Relaxed structures from a DFT study of B on Al's site next to O on N's site in AlN (P63mc)

They can include metastable forms and reference structures, such as a clean host or a free molecule. Learned potentials proposed many of the starting structures, and made any amorphous part.

A periodic cell (Al149BN149O, charge +1), relaxed in DD-r2SCAN (23.6% exact exchange):
300
Lattice="15.468 0 0 -7.734 13.3956 0 0 0 14.8518" pbc="T T T"
Al 0.006 1.797 0
Al 3.087 1.803 0.009
Al 6.186 1.789 -0.001
Al -1.556 4.46 0.007
Al 1.537 4.527 0.038
Al -3.082 7.145 0
Al 0.048 7.106 0.038
Al -4.631 9.826 -0.001
Al -1.536 9.81 0.009
Al -6.18 12.51 -0.001
Al -3.091 12.505 0.001
Al 0.001 12.5 -0.001
O 3.315 7.273 1.792
N 0.008 1.812 1.894
N 3.072 1.847 1.903
N 6.179 1.795 1.89
N 9.274 1.783 1.889
N 12.368 1.78 1.89
N -1.574 4.45 1.898
N 4.62 4.5 1.884
N 7.727 4.47 1.886
N 10.818 4.464 1.89
N -3.067 7.139 1.894
N 9.297 7.149 1.887
N 6.218 7.158 1.88
N -4.622 9.825 1.892
N -1.505 9.775 1.903
N 1.567 9.789 1.884
N 4.667 9.844 1.88
N 7.754 9.835 1.885
N -6.177 12.519 1.892
N -3.087 12.507 1.894
N 0.003 12.492 1.89
N 3.094 12.495 1.886
N 6.199 12.515 1.887
N 1.477 4.686 2
N 0.156 6.975 2
Al 4.687 6.27 2.45
Al 3.133 8.962 2.45
Al 1.548 0.907 2.482
Al 4.63 0.91 2.473
Al 7.727 0.889 2.473
Al 10.819 0.886 2.473
Al 13.921 0.9 2.475
Al -0.046 3.573 2.497
Al 3.073 3.643 2.499
Al 6.179 3.581 2.469
Al 9.271 3.569 2.473
Al 12.348 3.558 2.481
Al -1.569 6.211 2.497
Al 10.833 6.248 2.475
Al 7.752 6.255 2.471
Al -3.082 8.925 2.482
Al 0.051 8.878 2.499
Al 6.212 8.945 2.466
Al 9.295 8.935 2.473
Al -4.635 11.613 2.477
Al -1.538 11.593 2.473
Al 1.55 11.599 2.469
Al 4.652 11.624 2.471
Al 7.745 11.62 2.473
B 1.133 6.013 2.665
N 1.47 6.208 4.136
N 4.616 6.258 4.323
N 3.087 8.906 4.323
N 1.542 0.897 4.37
N 4.633 0.897 4.363
N 7.726 0.889 4.363
N 10.82 0.886 4.364
N 13.915 0.889 4.365
N -0.024 3.561 4.373
N 3.082 3.581 4.37
N 6.176 3.577 4.358
N 9.271 3.569 4.364
N 12.359 3.564 4.369
N -1.569 6.237 4.373
N 10.821 6.248 4.365
N 7.726 6.252 4.362
N -3.093 8.925 4.37
N 0.002 8.917 4.37
N 6.188 8.931 4.355
N 9.282 8.931 4.364
N -4.641 11.61 4.367
N -1.548 11.602 4.363
N 1.545 11.598 4.358
N 4.636 11.603 4.362
N 7.734 11.611 4.364
Al 6.182 1.787 4.948
Al 9.274 1.782 4.949
Al 1.526 4.44 4.929
Al 4.636 4.469 4.943
Al 7.727 4.465 4.948
Al -0.033 7.14 4.929
Al 3.055 7.122 4.871
Al 6.178 7.149 4.938
Al 1.548 9.818 4.943
Al 4.639 9.814 4.938
Al 7.736 9.825 4.948
Al -3.094 12.503 4.949
Al -0.002 12.498 4.948
Al 3.09 12.497 4.948
Al -0.01 1.773 4.961
Al 3.09 1.785 4.952
Al 12.364 1.777 4.954
Al -1.572 4.451 4.967
Al 10.815 4.462 4.954
Al -3.11 7.143 4.961
Al 9.275 7.145 4.95
Al -4.641 9.824 4.953
Al -1.55 9.821 4.952
Al -6.187 12.503 4.953
Al 6.184 12.498 4.95
N -0.004 1.785 6.847
N 3.089 1.79 6.84
N 6.182 1.788 6.839
N 9.276 1.784 6.84
N 12.369 1.782 6.844
N -1.556 4.46 6.848
N 1.535 4.477 6.812
N 4.633 4.468 6.829
N 7.727 4.465 6.838
N 10.821 4.464 6.844
N -3.097 7.142 6.847
N 0.004 7.13 6.812
N 3.059 7.125 6.772
N 6.172 7.141 6.827
N 9.275 7.143 6.84
N -4.64 9.823 6.843
N -1.546 9.818 6.84
N 1.546 9.816 6.829
N 4.63 9.813 6.827
N 7.731 9.822 6.838
N -6.188 12.504 6.843
N -3.093 12.503 6.84
N -0.002 12.498 6.839
N 3.089 12.497 6.838
N 6.183 12.499 6.84
Al 1.545 0.893 7.431
Al 4.637 0.894 7.427
Al 7.729 0.891 7.424
Al 10.822 0.889 7.426
Al 13.916 0.89 7.431
Al -0.007 3.571 7.427
Al 3.087 3.576 7.417
Al 6.181 3.573 7.424
Al 9.274 3.57 7.426
Al 12.365 3.567 7.434
Al -1.552 6.246 7.427
Al 1.537 6.246 7.432
Al 10.822 6.249 7.431
Al 4.623 6.252 7.405
Al 7.726 6.251 7.42
Al -3.095 8.93 7.431
Al 0 8.924 7.417
Al 3.085 8.916 7.405
Al 6.183 8.929 7.417
Al 9.279 8.93 7.425
Al -4.64 11.61 7.428
Al -1.548 11.607 7.427
Al 1.544 11.605 7.424
Al 4.636 11.604 7.42
Al 7.733 11.609 7.425
N 1.546 0.897 9.323
N 4.636 0.895 9.32
N 7.73 0.891 9.316
N 10.825 0.891 9.317
N 13.921 0.895 9.321
N 0.002 3.576 9.318
N 3.087 3.578 9.31
N 6.18 3.575 9.316
N 9.277 3.572 9.317
N 12.374 3.572 9.324
N -1.543 6.251 9.318
N 1.547 6.252 9.316
N 4.632 6.255 9.301
N 7.731 6.252 9.311
N 10.829 6.251 9.321
N -3.091 8.929 9.323
N 0.001 8.922 9.31
N 3.092 8.922 9.301
N 6.187 8.931 9.308
N 9.282 8.931 9.316
N -4.639 11.611 9.319
N -1.547 11.606 9.32
N 1.545 11.603 9.316
N 4.639 11.607 9.311
N 7.735 11.611 9.316
Al -0.001 1.789 9.906
Al 3.092 1.792 9.906
Al 6.184 1.787 9.902
Al 9.277 1.785 9.9
Al 12.371 1.784 9.903
Al -1.547 4.466 9.908
Al 1.545 4.466 9.908
Al 4.634 4.468 9.898
Al 7.731 4.466 9.898
Al 10.824 4.464 9.903
Al -3.091 7.143 9.906
Al -0.001 7.143 9.908
Al 3.094 7.145 9.902
Al 6.185 7.145 9.891
Al 9.28 7.145 9.899
Al -4.639 9.824 9.902
Al -1.543 9.82 9.906
Al 1.545 9.817 9.898
Al 4.64 9.822 9.891
Al 7.736 9.825 9.896
Al -6.186 12.504 9.902
Al -3.093 12.503 9.905
Al -0.001 12.501 9.902
Al 3.092 12.5 9.898
Al 6.187 12.502 9.899
N 0.002 1.798 11.802
N 3.094 1.8 11.803
N 6.185 1.788 11.795
N 9.279 1.785 11.792
N 12.374 1.786 11.794
N -1.543 4.468 11.806
N 1.548 4.475 11.802
N 4.634 4.469 11.797
N 7.732 4.466 11.79
N 10.827 4.465 11.794
N -3.083 7.141 11.802
N 0.008 7.141 11.802
N 6.192 7.147 11.785
N 9.287 7.146 11.791
N 3.103 7.15 11.794
N -4.633 9.825 11.794
N -1.535 9.817 11.803
N 1.546 9.817 11.797
N 4.645 9.827 11.785
N 7.74 9.828 11.788
N -6.183 12.509 11.794
N -3.09 12.505 11.799
N 0 12.501 11.795
N 3.093 12.501 11.79
N 6.191 12.508 11.791
Al 1.549 0.898 12.38
Al 4.639 0.897 12.381
Al 7.732 0.893 12.375
Al 10.826 0.893 12.374
Al 13.923 0.898 12.376
Al 0.006 3.581 12.392
Al 3.086 3.583 12.395
Al 6.187 3.574 12.373
Al 9.279 3.571 12.374
Al 12.373 3.572 12.376
Al -1.537 6.252 12.392
Al 1.56 6.259 12.377
Al 4.652 6.255 12.37
Al 7.741 6.253 12.369
Al 10.832 6.251 12.376
Al -3.089 8.93 12.38
Al 0.005 8.92 12.395
Al 3.102 8.939 12.37
Al 6.195 8.935 12.366
Al 9.287 8.933 12.373
Al -4.637 11.612 12.378
Al -1.544 11.607 12.381
Al 1.548 11.609 12.373
Al 4.645 11.615 12.369
Al 7.739 11.614 12.373
N 1.549 0.904 14.273
N 4.632 0.902 14.277
N 7.73 0.891 14.269
N 10.826 0.892 14.266
N 13.928 0.906 14.27
N 0.016 3.597 14.299
N 3.07 3.602 14.307
N 6.182 3.577 14.268
N 9.279 3.571 14.266
N 12.374 3.572 14.269
N -1.517 6.253 14.299
N 1.591 6.277 14.277
N 4.659 6.26 14.267
N 7.747 6.254 14.261
N 10.841 6.251 14.27
N -3.083 8.928 14.273
N 0.014 8.895 14.307
N 3.11 8.943 14.267
N 6.201 8.939 14.259
N 9.292 8.933 14.265
N -4.636 11.613 14.27
N -1.543 11.599 14.277
N 1.548 11.604 14.268
N 4.649 11.621 14.261
N 7.742 11.618 14.265
Al 9.278 1.785 14.849
Al 12.371 1.785 14.85
Al 4.643 4.475 14.845
Al 7.735 4.468 14.846
Al 10.825 4.464 14.85
Al 9.293 7.148 14.847
Al 3.134 7.168 14.821
Al 6.213 7.156 14.84
Al 1.556 9.822 14.845
Al 4.663 9.84 14.84
Al 7.749 9.833 14.845
Al 3.096 12.503 14.846
Al 6.196 12.513 14.847

A periodic cell (Al149BN149O, net moment 1 μB), relaxed in DD-r2SCAN (23.6% exact exchange):
300
Lattice="15.468 0 0 -7.734 13.3956 0 0 0 14.8518" pbc="T T T"
Al 0.006 1.813 0.018
Al 3.088 1.806 0.01
Al 6.186 1.79 0
Al 9.279 1.786 -0.001
Al 12.373 1.788 0
Al -1.555 4.461 0
Al 1.547 4.523 0.048
Al 10.828 4.464 0
Al -3.067 7.136 0.018
Al 0.05 7.116 0.048
Al 9.299 7.146 0
Al -4.627 9.824 0.004
Al -1.532 9.81 0.01
Al -6.18 12.515 0.004
Al -3.09 12.505 0.004
Al 0.002 12.5 0
Al 6.198 12.518 0
O 3.353 7.294 1.78
N 0.003 1.835 1.908
N 3.08 1.841 1.902
N 6.181 1.794 1.89
N 9.273 1.782 1.89
N 12.362 1.776 1.891
N -1.604 4.432 1.869
N 4.633 4.499 1.883
N 7.729 4.469 1.888
N 10.812 4.461 1.891
N -3.05 7.123 1.908
N 9.304 7.147 1.891
N 6.226 7.159 1.883
N -4.617 9.823 1.895
N -1.506 9.785 1.902
N 1.572 9.801 1.883
N 7.757 9.837 1.888
N 4.672 9.851 1.883
N -6.177 12.524 1.895
N -3.086 12.508 1.895
N 0.004 12.494 1.89
N 3.094 12.497 1.888
N 6.201 12.522 1.891
N 1.516 4.631 1.955
N 0.127 7.035 1.955
Al 4.685 6.27 2.449
Al 3.132 8.96 2.449
Al 1.541 0.924 2.481
Al 4.628 0.911 2.474
Al 7.726 0.889 2.473
Al 10.82 0.887 2.475
Al 13.928 0.916 2.477
Al 6.179 3.582 2.47
Al 9.271 3.569 2.475
Al 12.349 3.558 2.477
Al -0.031 3.655 2.518
Al 3.062 3.652 2.486
Al -1.491 6.183 2.518
Al 10.85 6.247 2.477
Al 7.757 6.255 2.473
Al -3.07 8.91 2.481
Al 0.053 8.864 2.486
Al 6.212 8.945 2.466
Al 9.299 8.934 2.475
Al -4.634 11.614 2.477
Al -1.538 11.59 2.474
Al 1.551 11.598 2.47
Al 4.654 11.629 2.473
Al 7.746 11.624 2.475
B 0.932 5.897 2.724
N 1.47 6.207 4.196
N 4.62 6.259 4.323
N 3.09 8.909 4.323
N 1.543 0.894 4.372
N 4.633 0.897 4.364
N 7.726 0.889 4.365
N 10.818 0.886 4.367
N 13.912 0.886 4.37
N -0.027 3.545 4.404
N 3.079 3.583 4.369
N 6.176 3.577 4.36
N 9.27 3.568 4.367
N 12.358 3.563 4.371
N -1.584 6.242 4.404
N 10.816 6.248 4.37
N 7.726 6.252 4.364
N -3.095 8.927 4.372
N 0.002 8.913 4.369
N 6.189 8.932 4.356
N 9.282 8.931 4.366
N -4.64 11.61 4.367
N -1.548 11.602 4.364
N 1.545 11.598 4.36
N 4.636 11.603 4.364
N 7.735 11.611 4.366
Al 3.087 1.792 4.948
Al 6.18 1.788 4.947
Al 9.273 1.782 4.95
Al 1.515 4.454 4.935
Al 4.628 4.471 4.938
Al 7.726 4.465 4.948
Al -0.026 7.123 4.935
Al 3.038 7.112 4.86
Al 6.175 7.147 4.936
Al -1.546 9.815 4.948
Al 1.545 9.811 4.938
Al 4.637 9.812 4.936
Al 7.736 9.825 4.948
Al -3.093 12.503 4.947
Al -0.002 12.497 4.947
Al 3.089 12.496 4.948
Al -0.01 1.77 4.962
Al 12.366 1.779 4.953
Al -1.566 4.455 4.97
Al 10.817 4.462 4.953
Al -3.113 7.144 4.962
Al 9.274 7.144 4.95
Al -4.639 9.825 4.951
Al -6.186 12.504 4.951
Al 6.184 12.498 4.95
N 3.089 1.788 6.84
N 6.183 1.787 6.839
N 9.275 1.783 6.841
N 12.368 1.781 6.846
N 1.537 4.47 6.828
N 4.634 4.468 6.828
N 7.727 4.465 6.839
N 10.819 4.463 6.846
N -0.001 7.135 6.828
N 3.062 7.127 6.776
N 6.173 7.142 6.827
N 9.273 7.144 6.842
N -4.642 9.824 6.844
N -1.547 9.82 6.84
N 1.546 9.817 6.828
N 4.631 9.813 6.827
N 7.731 9.822 6.839
N -6.188 12.502 6.844
N -3.094 12.503 6.841
N -0.002 12.499 6.839
N 3.089 12.497 6.839
N 6.183 12.497 6.842
N -0.005 1.776 6.853
N -1.559 4.458 6.857
N -3.105 7.146 6.853
Al 1.545 0.892 7.43
Al 4.636 0.894 7.425
Al 7.729 0.89 7.424
Al 10.822 0.888 7.425
Al 13.916 0.888 7.43
Al -0.007 3.568 7.423
Al 3.086 3.575 7.416
Al 6.18 3.574 7.421
Al 9.273 3.57 7.425
Al 12.364 3.567 7.433
Al -1.555 6.248 7.423
Al 1.536 6.246 7.426
Al 10.82 6.25 7.43
Al 4.621 6.253 7.401
Al 7.725 6.251 7.42
Al -3.096 8.93 7.43
Al -0.001 8.923 7.416
Al 3.085 8.913 7.401
Al 6.183 8.928 7.416
Al 9.279 8.931 7.426
Al -4.641 11.61 7.427
Al -1.549 11.606 7.425
Al 1.544 11.603 7.421
Al 4.635 11.602 7.42
Al 7.733 11.609 7.426
N 1.548 0.895 9.322
N 4.637 0.894 9.318
N 7.73 0.891 9.316
N 10.824 0.89 9.316
N 13.92 0.893 9.321
N 0.001 3.574 9.316
N 3.09 3.575 9.31
N 6.181 3.574 9.314
N 9.276 3.571 9.316
N 12.371 3.57 9.324
N -1.546 6.252 9.316
N 1.548 6.252 9.313
N 4.633 6.255 9.299
N 7.731 6.253 9.312
N 10.826 6.251 9.321
N -3.092 8.931 9.322
N 0.001 8.927 9.31
N 3.093 8.923 9.299
N 6.187 8.931 9.309
N 9.282 8.931 9.317
N -4.64 11.611 9.32
N -1.548 11.607 9.318
N 1.545 11.604 9.314
N 4.64 11.607 9.312
N 7.735 11.611 9.317
Al -0.001 1.789 9.904
Al 3.092 1.791 9.904
Al 6.184 1.787 9.901
Al 9.277 1.785 9.9
Al 12.372 1.783 9.903
Al -1.547 4.466 9.903
Al 1.545 4.466 9.902
Al 4.635 4.468 9.896
Al 7.73 4.466 9.898
Al 10.823 4.465 9.903
Al -3.092 7.143 9.904
Al 0 7.143 9.902
Al 3.093 7.145 9.899
Al 6.184 7.145 9.891
Al 9.28 7.145 9.901
Al -4.638 9.824 9.904
Al -1.544 9.821 9.904
Al 1.546 9.818 9.896
Al 4.639 9.821 9.891
Al 7.735 9.825 9.898
Al -6.186 12.505 9.904
Al -3.093 12.503 9.904
Al -0.001 12.5 9.901
Al 3.092 12.5 9.898
Al 6.187 12.503 9.9
N 0.003 1.796 11.797
N 3.094 1.797 11.799
N 6.186 1.788 11.793
N 9.279 1.786 11.791
N 12.374 1.784 11.792
N -1.543 4.468 11.797
N 1.55 4.475 11.792
N 4.638 4.469 11.792
N 7.733 4.467 11.789
N 10.826 4.467 11.792
N -3.084 7.143 11.797
N 0.009 7.143 11.792
N 6.193 7.147 11.785
N 9.288 7.146 11.792
N 3.104 7.151 11.789
N -4.633 9.825 11.796
N -1.538 9.819 11.799
N 1.549 9.82 11.792
N 4.646 9.828 11.785
N 7.741 9.828 11.79
N -6.182 12.509 11.796
N -3.09 12.505 11.798
N 0.001 12.501 11.793
N 3.094 12.502 11.789
N 6.192 12.508 11.792
Al 1.547 0.901 12.384
Al 4.638 0.897 12.382
Al 7.733 0.893 12.376
Al 10.827 0.893 12.375
Al 13.926 0.901 12.38
Al 0.007 3.583 12.389
Al 3.087 3.583 12.389
Al 6.186 3.575 12.374
Al 9.28 3.572 12.375
Al 12.374 3.572 12.372
Al -1.535 6.253 12.389
Al 1.558 6.258 12.378
Al 4.65 6.255 12.372
Al 7.741 6.253 12.372
Al 10.836 6.252 12.38
Al -3.087 8.927 12.384
Al 0.006 8.921 12.389
Al 3.101 8.937 12.372
Al 6.194 8.935 12.369
Al 9.288 8.933 12.377
Al -4.637 11.612 12.381
Al -1.545 11.606 12.382
Al 1.548 11.608 12.374
Al 4.645 11.616 12.372
Al 7.739 11.615 12.377
N 1.547 0.907 14.276
N 4.634 0.901 14.275
N 7.731 0.892 14.268
N 10.826 0.893 14.266
N 13.93 0.909 14.272
N 0.018 3.599 14.282
N 3.08 3.596 14.289
N 6.185 3.576 14.266
N 9.279 3.572 14.266
N 12.369 3.569 14.257
N -1.515 6.254 14.282
N 1.591 6.277 14.268
N 4.66 6.26 14.265
N 7.75 6.254 14.262
N 10.845 6.252 14.272
N -3.082 8.925 14.276
N 0.013 8.908 14.289
N 3.11 8.944 14.265
N 6.201 8.939 14.261
N 9.293 8.933 14.268
N -4.636 11.612 14.272
N -1.544 11.601 14.275
N 1.549 11.607 14.266
N 4.65 11.622 14.262
N 7.742 11.619 14.268
Al 4.642 4.473 14.846
Al 7.736 4.468 14.849
Al 3.127 7.164 14.831
Al 6.211 7.155 14.844
Al 1.554 9.821 14.846
Al 4.661 9.84 14.844
Al 7.75 9.833 14.849
Al 3.097 12.504 14.849

A periodic cell (Al149BN149O, charge -1), relaxed in DD-r2SCAN (23.6% exact exchange):
300
Lattice="15.468 0 0 -7.734 13.3956 0 0 0 14.8518" pbc="T T T"
Al 0.005 1.835 0.041
Al 3.088 1.809 0.012
Al 6.185 1.791 0.001
Al 9.279 1.786 0
Al 12.373 1.792 0.002
Al 1.555 4.522 0.046
Al 7.737 4.469 -0.001
Al 10.831 4.462 0.002
Al -3.049 7.126 0.041
Al 0.052 7.124 0.046
Al 9.306 7.145 0.006
Al -4.621 9.821 0.01
Al -1.53 9.809 0.012
Al 7.752 9.835 0.002
Al -6.181 12.522 0.01
Al -3.089 12.506 0.007
Al 0.002 12.5 0.001
Al 3.097 12.505 -0.001
Al 6.199 12.525 0.006
N -1.665 4.398 1.817
O 3.369 7.304 1.777
N 3.089 1.837 1.901
N 6.183 1.794 1.891
N 9.27 1.781 1.892
N 12.352 1.766 1.891
N 0.002 1.867 1.924
N 4.649 4.497 1.883
N 7.729 4.469 1.89
N 10.798 4.457 1.891
N 1.577 4.62 1.912
N -3.023 7.107 1.924
N 0.148 7.094 1.912
N 9.311 7.146 1.895
N 6.23 7.16 1.885
N -4.611 9.821 1.9
N -1.506 9.796 1.901
N 1.578 9.817 1.883
N 7.76 9.839 1.892
N 4.674 9.855 1.885
N -6.176 12.531 1.9
N -3.084 12.509 1.897
N 0.004 12.497 1.891
N 3.094 12.498 1.89
N 6.203 12.53 1.895
Al 4.683 6.268 2.449
Al 3.129 8.961 2.449
Al 1.531 0.947 2.482
Al 4.626 0.911 2.475
Al 7.725 0.889 2.475
Al 10.818 0.885 2.477
Al 13.938 0.938 2.478
Al 6.181 3.582 2.472
Al 9.268 3.57 2.477
Al 12.336 3.551 2.471
Al 3.063 3.655 2.477
Al 10.874 6.245 2.478
Al 7.763 6.255 2.473
Al -3.056 8.891 2.482
Al 0.056 8.863 2.477
Al 6.213 8.947 2.467
Al 9.305 8.933 2.476
Al -4.633 11.615 2.477
Al -1.539 11.59 2.475
Al 1.551 11.601 2.472
Al 4.657 11.634 2.473
Al 7.747 11.631 2.476
Al -0.035 3.799 2.556
Al -1.369 6.109 2.556
B 0.794 5.817 2.744
N 1.48 6.213 4.229
N 4.624 6.26 4.325
N 3.092 8.913 4.325
N 1.545 0.89 4.376
N 4.634 0.897 4.367
N 7.725 0.889 4.367
N 10.816 0.885 4.37
N 13.908 0.881 4.374
N 3.078 3.583 4.369
N 6.177 3.576 4.364
N 9.267 3.567 4.37
N 12.355 3.562 4.372
N 10.809 6.247 4.374
N 7.725 6.252 4.365
N -3.098 8.932 4.376
N 0.001 8.913 4.369
N 6.19 8.933 4.358
N 9.281 8.932 4.369
N -4.64 11.611 4.368
N -1.548 11.604 4.367
N 1.544 11.6 4.364
N 4.636 11.603 4.365
N 7.735 11.611 4.369
N -0.031 3.524 4.451
N -1.605 6.25 4.451
Al 3.083 1.796 4.945
Al 6.179 1.788 4.947
Al 1.506 4.464 4.931
Al 4.623 4.471 4.934
Al 7.725 4.466 4.948
Al -0.022 7.11 4.931
Al 3.029 7.108 4.857
Al 6.174 7.147 4.935
Al 9.273 7.144 4.949
Al -4.638 9.826 4.95
Al -1.544 9.811 4.945
Al 1.543 9.807 4.934
Al 4.635 9.812 4.935
Al 7.736 9.826 4.948
Al -6.185 12.505 4.95
Al -3.094 12.503 4.947
Al -0.003 12.496 4.947
Al 3.089 12.496 4.948
Al 6.182 12.498 4.949
Al -0.011 1.763 4.966
Al 9.273 1.782 4.95
Al 12.367 1.781 4.952
Al -1.561 4.458 4.977
Al 10.819 4.463 4.952
Al -3.12 7.148 4.966
N 3.09 1.786 6.841
N 6.183 1.787 6.84
N 9.274 1.783 6.843
N 12.366 1.779 6.847
N 1.54 4.467 6.836
N 4.635 4.469 6.827
N 7.726 4.466 6.84
N 10.816 4.463 6.847
N -0.002 7.139 6.836
N 3.068 7.131 6.781
N 6.174 7.143 6.828
N 9.269 7.146 6.843
N -4.645 9.827 6.845
N -1.549 9.822 6.841
N 1.546 9.819 6.827
N 4.632 9.814 6.828
N 7.73 9.822 6.841
N -6.187 12.499 6.845
N -3.095 12.503 6.842
N -0.002 12.5 6.84
N 3.089 12.497 6.84
N 6.182 12.493 6.843
N -0.005 1.764 6.863
N -1.565 4.456 6.869
N -3.116 7.152 6.863
Al 1.546 0.889 7.43
Al 4.635 0.894 7.424
Al 7.728 0.89 7.424
Al 10.821 0.888 7.424
Al 13.914 0.885 7.431
Al -0.007 3.564 7.412
Al 3.085 3.576 7.413
Al 6.178 3.575 7.42
Al 9.272 3.571 7.424
Al 12.362 3.566 7.434
Al 1.536 6.246 7.417
Al -1.558 6.251 7.412
Al 4.62 6.254 7.399
Al 7.723 6.253 7.42
Al 10.816 6.251 7.431
Al -3.098 8.933 7.43
Al -0.002 8.923 7.413
Al 3.085 8.913 7.399
Al 6.182 8.928 7.416
Al 9.279 8.931 7.426
Al -4.642 11.61 7.428
Al -1.549 11.606 7.424
Al 1.544 11.602 7.42
Al 4.635 11.601 7.42
Al 7.733 11.609 7.426
N 1.549 0.892 9.322
N 4.638 0.893 9.318
N 7.729 0.891 9.316
N 10.822 0.889 9.315
N 13.917 0.89 9.32
N 0 3.571 9.31
N 3.093 3.573 9.308
N 6.182 3.574 9.313
N 9.274 3.57 9.315
N 12.366 3.568 9.324
N -1.548 6.253 9.31
N 1.549 6.254 9.308
N 4.636 6.255 9.298
N 7.731 6.253 9.313
N 10.822 6.251 9.32
N -3.094 8.934 9.322
N 0 8.931 9.308
N 3.094 8.926 9.298
N 6.187 8.932 9.31
N 9.282 8.932 9.319
N -4.64 11.611 9.322
N -1.548 11.609 9.318
N 1.545 11.606 9.313
N 4.64 11.607 9.313
N 7.735 11.611 9.319
Al -0.001 1.789 9.899
Al 3.092 1.791 9.903
Al 6.183 1.787 9.9
Al 9.277 1.785 9.9
Al 12.371 1.782 9.901
Al -1.547 4.466 9.893
Al 1.545 4.466 9.892
Al 4.635 4.469 9.894
Al 7.729 4.466 9.898
Al 10.821 4.466 9.901
Al -3.092 7.144 9.899
Al -0.001 7.143 9.892
Al 3.093 7.145 9.894
Al 6.183 7.145 9.893
Al 9.28 7.145 9.903
Al -4.638 9.825 9.908
Al -1.545 9.821 9.903
Al 1.546 9.818 9.894
Al 4.638 9.821 9.893
Al 7.735 9.825 9.901
Al -6.186 12.506 9.908
Al -3.093 12.504 9.905
Al -0.002 12.5 9.9
Al 3.092 12.5 9.898
Al 6.187 12.503 9.903
N 0.003 1.795 11.79
N 3.094 1.794 11.795
N 6.186 1.788 11.792
N 9.279 1.786 11.79
N 12.374 1.78 11.787
N -1.545 4.467 11.784
N 1.552 4.474 11.779
N 4.64 4.471 11.787
N 7.733 4.468 11.789
N 10.821 4.469 11.787
N -3.086 7.144 11.79
N 0.009 7.145 11.779
N 6.194 7.148 11.787
N 9.288 7.147 11.795
N 3.106 7.153 11.782
N -4.633 9.826 11.799
N -1.541 9.821 11.795
N 1.551 9.822 11.787
N 4.646 9.829 11.787
N 7.741 9.829 11.793
N -6.182 12.51 11.799
N -3.09 12.505 11.798
N 0 12.502 11.792
N 3.094 12.502 11.789
N 6.192 12.509 11.795
Al 1.544 0.905 12.388
Al 4.637 0.898 12.383
Al 7.732 0.893 12.377
Al 10.828 0.894 12.376
Al 13.928 0.905 12.384
Al 0.008 3.584 12.382
Al 3.088 3.583 12.383
Al 6.186 3.576 12.374
Al 9.281 3.574 12.376
Al 12.371 3.571 12.36
Al -1.533 6.253 12.382
Al 1.557 6.258 12.37
Al 4.648 6.256 12.373
Al 7.742 6.254 12.375
Al 10.84 6.253 12.384
Al -3.085 8.924 12.388
Al 0.005 8.922 12.383
Al 3.1 8.936 12.373
Al 6.195 8.936 12.373
Al 9.289 8.933 12.382
Al -4.637 11.612 12.386
Al -1.545 11.606 12.383
Al 1.548 11.608 12.374
Al 4.646 11.617 12.375
Al 7.739 11.617 12.382
N 12.356 3.563 14.233
N 1.592 6.278 14.249
N 1.544 0.911 14.279
N 4.636 0.9 14.274
N 7.73 0.892 14.268
N 10.824 0.892 14.265
N 13.933 0.915 14.275
N 0.018 3.603 14.263
N 3.09 3.59 14.272
N 6.188 3.577 14.265
N 9.277 3.571 14.265
N -1.511 6.253 14.263
N 4.66 6.26 14.265
N 7.752 6.255 14.265
N 10.851 6.252 14.275
N -3.08 8.92 14.279
N 0.013 8.92 14.272
N 3.11 8.944 14.265
N 6.203 8.94 14.264
N 9.294 8.934 14.271
N -4.637 11.613 14.276
N -1.544 11.604 14.274
N 1.55 11.609 14.265
N 4.652 11.624 14.265
N 7.743 11.621 14.271
Al -1.564 4.456 14.835
Al 4.64 4.473 14.848
Al 3.118 7.159 14.837
Al 6.21 7.154 14.848
Al 1.552 9.821 14.848
Al 4.66 9.84 14.848
